Relaxed point defects in Ge3HfMgO9 (P-1)

Each is one defect in a periodic cell, named by the atoms that it adds and removes. Nearby atoms may have rearranged, and its site needn't be the most stable one. Unless it was free, the lattice is the bulk crystal's, which may come from another functional.

One O vacancy (Ge24Hf8Mg8O71), relaxed in r2SCAN:
111
Lattice="-5.8328 4.4812 7.8326 -8.762 -6.4702 -0.0476 16.229 4.3497 7.8999" pbc="T T T"
Ge -4.383 -3.236 0.012
Ge -0.003 0.014 0.025
O -5.991 -4.266 0.177
O -1.142 -0.497 1.492
Ge -7.193 -4.676 1.628
Ge -2.73 -1.394 1.555
O -4.317 -2.493 1.697
O -7.242 -2.948 2.306
O -1.766 -2.898 2.281
O -5.699 -4.84 2.814
Mg 4.457 0.317 3.191
Mg -1.105 0.404 3.23
O 0.598 1.231 3.169
Hf -5.425 -2.825 3.348
Hf 0.079 -2.782 3.347
O 2.526 -0.953 3.404
O -3.048 -0.866 3.399
O -6.18 -1.124 4.317
O -0.542 -1.155 4.461
Hf 1.877 0.659 4.524
Hf -3.692 0.793 4.484
Mg -8.011 -2.443 4.636
Mg -2.486 -2.408 4.639
O -9.647 -3.429 4.694
O -4.135 -3.338 4.722
O 1.347 -3.329 4.754
O 7.658 2.711 5.046
O -3.354 2.775 5.033
O 2.164 2.693 5.064
O -1.849 0.828 5.584
O 3.75 0.814 5.564
O -4.823 0.497 6.124
O 3.155 -1.563 6.181
Ge 4.768 -0.667 6.239
O 0.722 0.441 6.166
O 6.281 0.45 6.194
Ge -1.901 2.628 6.224
Ge -6.384 -0.614 6.268
Ge -0.868 -0.647 6.316
Ge 3.633 2.596 6.251
Ge 9.107 2.581 6.264
O -2.436 -1.562 6.383
O -7.947 -1.537 6.359
O -10.664 -1.988 6.729
O -5.18 -2.016 6.745
O 5.883 -2.093 6.801
O 0.38 -2.049 6.873
O -0.327 2.634 7.288
O 5.169 2.62 7.326
O -5.844 2.678 7.299
O 10.687 2.63 7.393
Ge 2.144 -2.007 7.572
O 7.927 2.193 7.647
O 2.417 2.2 7.675
O -3.104 2.265 7.66
Ge -3.611 -2.027 7.834
Ge -4.721 1.218 7.841
Ge 0.788 1.186 7.836
Ge 6.339 1.163 7.884
Ge -0.324 4.448 7.851
O -0.806 0.136 8.049
O 4.728 0.092 8.016
O -6.32 0.168 8.019
O 1.937 -0.346 8.396
O -9.089 -0.209 8.385
O -3.617 -0.204 8.406
O 7.46 -0.315 8.463
O 1.248 4.412 8.926
O 12.287 4.36 8.898
O -4.238 4.459 8.899
O 6.649 4.444 8.971
O -1.451 3.935 9.297
O 4.018 3.945 9.343
Ge -7.514 -0.217 9.446
Ge 2.468 3.006 9.415
Ge -3.043 3.058 9.383
Ge 8.042 3.071 9.377
Ge -2.039 -0.244 9.497
Ge 3.566 -0.242 9.481
O 0.92 1.844 9.531
O -4.607 1.945 9.543
O 6.465 1.899 9.525
O 3.489 1.534 10.14
O -2.037 1.541 10.162
O 5.002 -0.359 10.677
O -6.048 -0.336 10.65
O 8.237 6.005 10.715
Mg 9.651 4.681 10.822
O 11.272 5.653 10.961
O 0.252 5.774 10.989
Mg 4.123 4.824 11.074
O 5.754 5.796 11.087
Hf -0.134 1.619 11.221
Hf 5.425 1.746 11.244
O 2.095 3.483 11.254
O 7.184 3.283 11.536
O -0.7 3.336 12.244
Mg -2.776 1.906 12.304
O 4.543 3.268 12.326
Hf 1.518 5.142 12.342
Hf 7.05 5.067 12.406
Mg 2.766 2.015 12.494
O 1.125 1.025 12.582
O 7.414 7.182 12.901
O 3.375 5.29 13.425
O 8.857 5.23 13.509
O 5.894 4.919 14.042
Ge 8.835 7.019 14.114
O 2.741 2.885 14.245
Ge 4.336 3.774 14.173
O 7.6 6.659 15.551
